Crystal record: ZrAgZnC2 (I-4m2)

The formula and the starting structure were drawn at random, so another structure may well be more stable.

How was it computed?
Our DFT code relaxed the cell in PBE, with our DFT code's soft PAW datasets, plane waves to 420 eV, Gaussian smearing of 0.1 eV. A copy was also relaxed with the machine-learned potential PET-OMAD-S and revPBE (GPAW).

Computing times, on virtual CPUs of a shared Intel Xeon (Granite Rapids) server
Method | k-points | One run
PBE (our DFT code) | 10×10×10 | 72 s on 1 CPU
revPBE (GPAW) | 10×10×10 | not given
r2SCAN (our DFT code) | 10×10×10 | 92 s on 1 CPU
PET-OMAD-S | n/a | under 1 s on 1 CPU
One run is the wall time to compute the 5-atom cell from scratch, at fixed geometry with those k-points, plus any analysis of its bands, orbitals and charges, which differs between methods.

The density of states is a broadened average over interpolated bands, and can be 20% or more from the value at the Fermi level itself. The formation energy's elemental references include diamond-cubic C.

What does the calculation predict?
Property | PBE | PET-OMAD-S | revPBE
Formation energy (eV/atom) | 0.459 | 0.519 | 0.409
Volume per atom (Å³) | 19.15 | 18.31 | 19.48
Bulk modulus (GPa) | n/a | 103 | n/a
Density of states at E_F (states/eV per atom) | 0.44 | n/a | 0.44
Highest phonon at Γ (cm⁻¹) | 605 | 647 | n/a

It has no band gap in PBE.

What is known of its stability?
At 0 K, PBE finds almost no stiffness against one strain. In PBE it is unstable against its elements.

Where are the atoms?
The crystal is tetragonal (I-4m2). Its primitive cell in POSCAR format:
ZrAgZnC2
1.0
0 -4.0572 0
-4.0572 0 0
2.0286 -2.0286 -5.8159
C Zn Zr Ag
2 1 1 1
Direct
0.3202 0.6798 0.3597
0.6798 0.3202 0.6403
0.25 0.25 0.5
0.75 0.75 0.5
0.5 0.5 0